Relaxed structures from a DFT study of S on W's site at the 1/2⟨111⟩ edge dislocation in W (Im-3m)

They can include metastable forms and reference structures, such as a clean host or a free molecule. Learned potentials proposed many of the starting structures, and made any amorphous part.

The defect in the dipole's cell (SW608), relaxed in PBEsol with the first 424 atoms held:
609
Lattice="39.8148 0 0 0.4843 31.2347 -2.5757 0 0 7.7272" pbc="T T T"
W 19.298 15.622 -1.289
W 0.711 15.689 -1.291
W 3.355 15.82 -1.294
W 16.659 15.759 -1.286
W 6.01 15.929 -1.294
W 14.012 15.882 -1.284
W 8.679 15.984 -1.291
W 11.351 15.967 -1.287
W 3.272 20.339 -1.292
W 16.762 20.297 -1.286
W 5.967 20.417 -1.292
W 11.377 20.444 -1.288
W 14.076 20.389 -1.286
W 8.672 20.455 -1.29
W 3.152 24.807 -1.289
W 16.925 24.777 -1.291
W 5.909 24.88 -1.291
W 8.663 24.918 -1.29
W 11.415 24.911 -1.289
W 14.168 24.861 -1.289
W 19.92 29.047 -1.291
W 40.011 29.091 -1.287
W 3.028 29.21 -1.289
W 17.08 29.177 -1.29
W 5.849 29.31 -1.29
W 14.257 29.289 -1.29
W 8.653 29.368 -1.291
W 11.45 29.361 -1.29
W 5.374 9.097 -0.057
W 7.901 9.272 -0.063
W 0.574 0.068 -0.001
W 17.627 0.074 -0.002
W 3.426 0.197 -0.001
W 14.772 0.211 -0.003
W 6.273 0.311 -0.003
W 11.928 0.324 0
W 9.102 0.365 -0.002
W 26.237 4.12 -0.001
W 29.012 4.095 0
W 31.789 4.123 0.001
W 23.455 4.192 0
W 34.573 4.195 0
W 20.657 4.295 0.002
W 37.372 4.295 -0.003
W 0.37 4.408 -0.006
W 17.84 4.415 0.005
W 3.21 4.536 -0.01
W 14.991 4.553 0.006
W 6.105 4.687 -0.01
W 12.079 4.715 -0.001
W 9.093 4.819 0
W 23.569 8.638 -0.002
W 26.292 8.576 -0.002
W 29.019 8.553 -0.001
W 31.748 8.574 0.001
W 34.474 8.634 0.002
W 20.855 8.729 0.001
W 37.193 8.722 -0.002
W 18.154 8.838 0.008
W 39.901 8.827 -0.008
W 2.76 8.949 -0.023
W 15.489 8.968 0.026
W 10.375 9.293 0.041
W 23.664 13.137 -0.005
W 37.052 13.234 0.002
W 21.007 13.252 -0.003
W 18.364 13.384 -0.001
W 39.701 13.363 0
W 2.523 13.502 -0.004
W 15.731 13.528 0.002
W 5.157 13.643 -0.005
W 7.801 13.742 -0.004
W 13.098 13.666 0.002
W 10.452 13.753 0
W 18.472 17.949 0.001
W 2.43 18.047 -0.005
W 5.097 18.148 -0.005
W 15.82 18.071 0.002
W 7.779 18.21 -0.003
W 10.468 18.217 0
W 13.151 18.166 0.002
W 18.644 22.481 -0.005
W 2.308 22.552 -0.002
W 5.031 22.632 -0.004
W 15.933 22.578 -0.001
W 7.758 22.681 -0.003
W 10.486 22.687 -0.001
W 13.212 22.651 0
W 18.875 26.91 -0.005
W 2.158 26.983 0
W 16.072 27.02 -0.002
W 4.952 27.076 -0.002
W 7.733 27.134 -0.003
W 10.508 27.145 -0.002
W 13.285 27.104 -0.001
W 21.919 31.124 0
W 38.972 31.217 -0.001
W 12.895 9.13 0.063
W 7.845 6.914 1.249
W 25.276 1.925 1.288
W 22.458 2.027 1.288
W 33.685 1.962 1.288
W 36.509 2.071 1.286
W 19.623 2.152 1.289
W 39.346 2.193 1.285
W 2.385 2.325 1.284
W 16.77 2.29 1.288
W 13.895 2.44 1.286
W 5.261 2.468 1.286
W 8.141 2.579 1.282
W 11.014 2.568 1.288
W 28.098 6.325 1.287
W 30.85 6.332 1.288
W 22.591 6.436 1.289
W 25.346 6.362 1.287
W 33.605 6.383 1.288
W 19.829 6.534 1.292
W 36.365 6.465 1.286
W 17.058 6.646 1.3
W 39.13 6.564 1.281
W 2.091 6.674 1.271
W 4.908 6.789 1.259
W 14.248 6.765 1.31
W 11.331 6.902 1.325
W 25.418 10.831 1.284
W 28.12 10.79 1.286
W 30.826 10.796 1.288
W 33.528 10.847 1.29
W 22.728 10.913 1.284
W 36.219 10.936 1.29
W 20.054 11.022 1.287
W 38.894 11.047 1.287
W 17.401 11.149 1.293
W 1.731 11.175 1.279
W 4.355 11.326 1.27
W 14.775 11.3 1.302
W 6.958 11.479 1.267
W 9.565 11.543 1.288
W 12.173 11.461 1.306
W 20.178 15.576 1.285
W 38.766 15.598 1.287
W 1.592 15.734 1.284
W 17.539 15.714 1.289
W 14.896 15.844 1.292
W 4.239 15.86 1.281
W 12.24 15.945 1.29
W 6.899 15.955 1.283
W 9.57 15.986 1.287
W 1.483 20.271 1.284
W 17.653 20.261 1.288
W 4.169 20.369 1.283
W 6.868 20.435 1.285
W 12.278 20.431 1.289
W 14.973 20.361 1.29
W 9.574 20.457 1.287
W 1.309 24.746 1.289
W 17.845 24.745 1.283
W 4.072 24.835 1.286
W 15.086 24.836 1.286
W 6.828 24.898 1.285
W 9.58 24.921 1.286
W 12.332 24.899 1.287
W 20.871 29.001 1.285
W 1.141 29.131 1.288
W 18.025 29.135 1.285
W 3.97 29.246 1.286
W 6.786 29.336 1.285
W 12.383 29.343 1.285
W 15.196 29.255 1.286
W 9.586 29.374 1.285
W 3.644 8.994 2.544
W 6.228 9.16 2.504
W 8.746 9.3 2.54
W 18.579 0.028 2.575
W 1.525 0.112 2.575
W 4.377 0.238 2.574
W 15.724 0.166 2.573
W 7.218 0.338 2.571
W 12.874 0.291 2.574
W 10.042 0.362 2.574
W 27.163 4.106 2.575
W 29.937 4.099 2.576
W 32.716 4.143 2.576
W 24.384 4.164 2.575
W 35.505 4.226 2.575
W 21.591 4.258 2.577
W 38.308 4.331 2.572
W 1.313 4.449 2.568
W 18.781 4.373 2.579
W 15.946 4.505 2.583
W 4.167 4.583 2.566
W 7.089 4.737 2.574
W 13.058 4.661 2.581
W 10.076 4.81 2.566
W 24.476 8.614 2.573
W 27.2 8.563 2.574
W 29.928 8.555 2.576
W 32.656 8.59 2.577
W 21.758 8.696 2.575
W 35.381 8.661 2.577
W 19.052 8.8 2.581
W 38.098 8.755 2.572
W 0.982 8.865 2.564
W 16.375 8.921 2.593
W 13.754 9.07 2.625
W 11.222 9.255 2.642
W 21.891 13.211 2.572
W 19.244 13.339 2.574
W 37.936 13.276 2.577
W 0.766 13.408 2.574
W 16.608 13.479 2.577
W 3.401 13.55 2.571
W 13.976 13.623 2.578
W 6.037 13.683 2.571
W 11.336 13.732 2.577
W 8.685 13.758 2.573
W 19.353 17.905 2.576
W 0.66 17.966 2.572
W 16.705 18.033 2.577
W 3.317 18.084 2.57
W 14.043 18.138 2.578
W 5.99 18.174 2.571
W 8.675 18.219 2.573
W 11.364 18.205 2.576
W 16.838 22.548 2.574
W 3.215 22.581 2.572
W 14.12 22.63 2.576
W 5.939 22.653 2.572
W 8.667 22.688 2.573
W 11.395 22.68 2.575
W 40.102 26.911 2.577
W 3.09 27.016 2.574
W 17.005 26.986 2.572
W 5.88 27.1 2.573
W 8.658 27.144 2.573
W 11.433 27.137 2.574
W 14.212 27.08 2.574
W 22.871 31.078 2.576
W 37.07 31.13 2.574
W 20.015 31.216 2.575
W 3.022 6.712 3.841
W 5.87 6.835 3.829
W 5.223 11.382 3.842
W 7.826 11.514 3.846
W 26.212 1.9 3.864
W 31.81 1.906 3.864
W 23.399 1.989 3.863
W 34.625 1.996 3.863
W 20.57 2.109 3.864
W 37.454 2.111 3.861
W 0.48 2.236 3.86
W 17.724 2.243 3.864
W 3.342 2.372 3.86
W 14.856 2.39 3.862
W 6.223 2.512 3.862
W 11.973 2.532 3.86
W 9.099 2.584 3.859
W 26.263 6.345 3.862
W 29.015 6.322 3.863
W 31.768 6.345 3.864
W 23.51 6.408 3.863
W 34.524 6.407 3.863
W 20.75 6.499 3.866
W 37.286 6.497 3.86
W 0.238 6.599 3.854
W 17.984 6.607 3.872
W 15.193 6.724 3.884
W 8.96 6.919 3.85
W 12.319 6.864 3.899
W 26.318 10.813 3.861
W 29.022 10.786 3.862
W 31.728 10.808 3.864
W 23.624 10.882 3.859
W 34.427 10.874 3.866
W 20.943 10.983 3.861
W 37.113 10.971 3.865
W 18.283 11.105 3.866
W 39.78 11.088 3.86
W 2.609 11.222 3.852
W 15.648 11.246 3.874
W 13.041 11.413 3.883
W 10.437 11.53 3.874
W 21.058 15.53 3.86
W 39.646 15.643 3.862
W 18.419 15.668 3.863
W 2.473 15.778 3.858
W 15.778 15.802 3.867
W 5.124 15.897 3.857
W 13.127 15.916 3.867
W 7.788 15.974 3.86
W 10.46 15.981 3.864
W 18.542 20.222 3.863
W 2.377 20.306 3.859
W 15.868 20.331 3.865
W 5.068 20.395 3.859
W 7.77 20.447 3.861
W 13.178 20.412 3.865
W 10.476 20.453 3.863
W 18.767 24.71 3.857
W 2.231 24.778 3.863
W 16.005 24.808 3.861
W 4.99 24.859 3.861
W 7.746 24.911 3.861
W 10.498 24.919 3.862
W 13.25 24.882 3.862
W 39.063 29.049 3.864
W 18.971 29.092 3.86
W 2.086 29.171 3.863
W 16.137 29.217 3.861
W 4.91 29.28 3.861
W 13.319 29.319 3.861
W 7.72 29.356 3.861
W 10.518 29.371 3.861
W 16.676 0.12 5.149
W 5.325 0.277 5.149
W 13.822 0.253 5.149
W 8.161 0.356 5.148
W 36.438 4.259 5.149
W 39.246 4.369 5.146
W 2.259 4.491 5.142
W 5.133 4.634 5.141
W 11.078 4.768 5.137
W 25.384 8.593 5.149
W 39.001 8.79 5.146
W 1.873 8.905 5.135
W 4.513 9.043 5.108
W 7.064 9.223 5.073
W 22.777 13.173 5.147
W 20.125 13.295 5.148
W 1.645 13.455 5.149
W 4.278 13.598 5.146
W 6.918 13.717 5.147
W 1.544 18.008 5.147
W 4.206 18.118 5.146
W 6.884 18.195 5.147
W 17.742 22.515 5.148
W 4.122 22.608 5.147
W 6.848 22.669 5.148
W 17.939 26.949 5.147
W 6.806 27.119 5.148
W 9.583 27.148 5.149
W 15.141 27.052 5.149
W 39.438 0.025 5.15
W 2.475 0.155 5.151
W 10.984 0.347 5.151
W 25.311 4.14 5.151
W 28.088 4.098 5.151
W 30.863 4.108 5.152
W 22.524 4.224 5.152
W 33.644 4.167 5.151
W 19.72 4.334 5.154
W 16.896 4.459 5.158
W 14.028 4.606 5.156
W 8.095 4.783 5.159
W 28.11 8.556 5.15
W 30.838 8.562 5.152
W 33.565 8.611 5.153
W 22.663 8.666 5.15
W 36.287 8.69 5.151
W 19.952 8.763 5.154
W 17.263 8.878 5.163
W 14.616 9.017 5.187
W 12.057 9.2 5.225
W 9.556 9.3 5.156
W 36.167 13.195 5.154
W 38.819 13.319 5.152
W 17.486 13.431 5.151
W 14.854 13.577 5.154
W 12.218 13.703 5.154
W 9.568 13.762 5.15
W 17.589 17.992 5.153
W 14.932 18.106 5.154
W 9.572 18.221 5.15
W 12.259 18.189 5.153
W 1.403 22.52 5.151
W 15.027 22.606 5.151
W 9.577 22.69 5.15
W 12.304 22.668 5.151
W 1.223 26.947 5.152
W 4.022 27.047 5.15
W 12.358 27.123 5.15
W 20.968 31.17 5.151
W 38.021 31.173 5.15
W 32.746 1.932 6.439
W 24.338 1.955 6.439
W 35.567 2.032 6.438
W 21.515 2.067 6.44
W 18.675 2.197 6.44
W 38.399 2.151 6.436
W 1.431 2.28 6.436
W 15.814 2.339 6.439
W 4.301 2.42 6.437
W 12.933 2.49 6.436
W 7.182 2.55 6.436
W 10.057 2.582 6.439
W 27.181 6.332 6.438
W 29.933 6.325 6.439
W 24.428 6.383 6.439
W 32.686 6.362 6.44
W 35.444 6.435 6.438
W 21.671 6.467 6.441
W 38.208 6.53 6.435
W 1.163 6.636 6.426
W 18.907 6.569 6.446
W 3.961 6.749 6.413
W 6.849 6.882 6.393
W 27.219 10.799 6.437
W 29.924 10.788 6.439
W 32.629 10.825 6.441
W 21.835 10.947 6.436
W 24.52 10.855 6.435
W 35.324 10.903 6.442
W 38.005 11.008 6.439
W 0.849 11.131 6.433
W 19.167 11.063 6.44
W 16.523 11.196 6.447
W 3.483 11.273 6.424
W 6.089 11.435 6.417
W 8.694 11.537 6.429
W 16.128 6.685 6.456
W 13.293 6.811 6.466
W 10.273 6.922 6.451
W 13.906 11.357 6.457
W 11.304 11.501 6.455
W 27.304 19.743 -1.317
W 29.911 19.68 -1.289
W 32.511 19.795 -1.27
W 24.706 19.895 -1.317
W 35.109 19.967 -1.272
W 22.087 20.055 -1.302
W 37.741 20.114 -1.282
W 0.589 20.235 -1.29
W 19.435 20.183 -1.291
W 28.28 24.317 -1.311
W 25.304 24.431 -1.309
W 34.612 24.483 -1.263
W 22.473 24.557 -1.309
W 37.422 24.604 -1.273
W 0.384 24.711 -1.285
W 19.691 24.672 -1.296
W 28.532 28.662 -1.281
W 31.405 28.687 -1.279
W 25.661 28.756 -1.284
W 34.29 28.819 -1.282
W 22.78 28.905 -1.289
W 37.158 28.958 -1.286
W 31.722 24.352 -1.237
W 26.58 22.039 -0.09
W 29.024 13.02 -0.003
W 31.712 13.045 0
W 26.337 13.055 -0.006
W 34.391 13.122 0.003
W 26.384 17.54 -0.016
W 29.025 17.468 -0.011
W 31.675 17.527 0.011
W 34.315 17.644 0.004
W 23.751 17.677 -0.01
W 21.116 17.818 -0.003
W 36.949 17.79 0.003
W 39.591 17.924 -0.002
W 29.072 21.947 -0.04
W 24.013 22.233 -0.036
W 36.706 22.337 0.02
W 21.349 22.367 -0.015
W 39.402 22.452 0.006
W 30.473 26.433 0.012
W 27.51 26.468 0.021
W 24.566 26.639 -0.005
W 33.446 26.598 0.016
W 36.324 26.744 0.01
W 21.7 26.784 -0.009
W 39.16 26.871 0.004
W 27.609 30.898 0.002
W 30.432 30.885 0.005
W 24.771 30.992 0.001
W 33.268 30.963 0.003
W 36.119 31.085 0
W 31.53 21.987 0.054
W 34.062 22.196 0.053
W 28.078 1.873 1.289
W 30.875 1.887 1.289
W 25.469 15.33 1.279
W 28.135 15.256 1.281
W 30.807 15.264 1.286
W 33.473 15.343 1.288
W 22.819 15.446 1.281
W 36.124 15.465 1.29
W 28.191 19.695 1.256
W 30.766 19.732 1.308
W 25.586 19.846 1.263
W 33.357 19.864 1.315
W 22.969 20.009 1.271
W 35.972 20.025 1.301
W 20.323 20.142 1.282
W 38.624 20.158 1.292
W 26.28 24.369 1.254
W 32.692 24.385 1.333
W 23.408 24.518 1.265
W 35.552 24.524 1.315
W 20.618 24.635 1.277
W 38.347 24.64 1.298
W 26.618 28.715 1.292
W 29.489 28.653 1.294
W 32.367 28.728 1.288
W 23.736 28.857 1.287
W 35.247 28.864 1.292
W 38.111 29.003 1.29
W 29.48 24.256 1.353
W 27.575 21.988 2.455
W 24.921 22.187 2.518
W 27.231 13.038 2.571
W 29.92 13.021 2.574
W 24.553 13.107 2.57
W 32.607 13.066 2.577
W 35.28 13.158 2.578
W 27.262 17.504 2.562
W 29.915 17.471 2.569
W 32.564 17.544 2.577
W 24.627 17.63 2.564
W 35.194 17.693 2.579
W 21.994 17.772 2.57
W 37.829 17.836 2.575
W 34.892 22.249 2.608
W 22.255 22.327 2.554
W 19.555 22.444 2.568
W 37.59 22.377 2.588
W 0.491 22.487 2.578
W 28.497 26.437 2.599
W 31.487 26.512 2.573
W 25.531 26.59 2.565
W 34.411 26.648 2.589
W 22.65 26.739 2.567
W 37.275 26.79 2.584
W 19.815 26.869 2.57
W 28.552 30.882 2.578
W 31.375 30.904 2.581
W 25.72 30.954 2.577
W 34.216 31.001 2.577
W 32.161 22.075 2.652
S 29.819 22.419 2.996
W 29.051 19.68 3.845
W 26.452 19.793 3.822
W 23.846 19.959 3.839
W 27.207 24.33 3.827
W 24.356 24.477 3.835
W 21.543 24.597 3.848
W 29.01 1.87 3.865
W 26.358 15.302 3.856
W 29.026 15.252 3.858
W 31.699 15.279 3.864
W 23.702 15.405 3.855
W 34.359 15.379 3.867
W 37.005 15.51 3.865
W 31.634 19.712 3.879
W 34.229 19.921 3.876
W 21.207 20.1 3.853
W 36.856 20.07 3.871
W 39.512 20.197 3.863
W 30.752 24.407 3.937
W 33.656 24.43 3.889
W 36.492 24.564 3.881
W 39.272 24.676 3.869
W 27.576 28.678 3.867
W 30.451 28.67 3.877
W 24.696 28.807 3.864
W 33.328 28.771 3.868
W 36.204 28.913 3.866
W 21.823 28.953 3.861
W 28.127 13.026 5.147
W 25.443 13.077 5.145
W 28.153 17.496 5.132
W 25.508 17.586 5.137
W 22.873 17.724 5.141
W 20.237 17.863 5.149
W 28.245 21.917 5.101
W 25.74 22.123 5.074
W 23.132 22.281 5.119
W 20.452 22.406 5.14
W 23.604 26.691 5.143
W 20.756 26.828 5.144
W 30.816 13.03 5.151
W 33.5 13.092 5.154
W 30.802 17.479 5.157
W 33.439 17.592 5.157
W 36.07 17.743 5.153
W 38.708 17.881 5.15
W 30.714 21.955 5.222
W 33.22 22.121 5.199
W 35.82 22.294 5.174
W 38.501 22.415 5.159
W 29.483 26.43 5.167
W 26.505 26.535 5.154
W 32.484 26.557 5.174
W 35.371 26.698 5.162
W 38.22 26.831 5.157
W 26.665 30.923 5.152
W 29.49 30.879 5.156
W 32.321 30.929 5.157
W 23.822 31.034 5.153
W 35.167 31.042 5.152
W 27.145 1.884 6.44
W 29.942 1.874 6.441
W 27.243 15.273 6.431
W 29.918 15.254 6.436
W 32.589 15.307 6.442
W 24.583 15.365 6.429
W 35.243 15.422 6.443
W 21.939 15.489 6.434
W 37.885 15.554 6.44
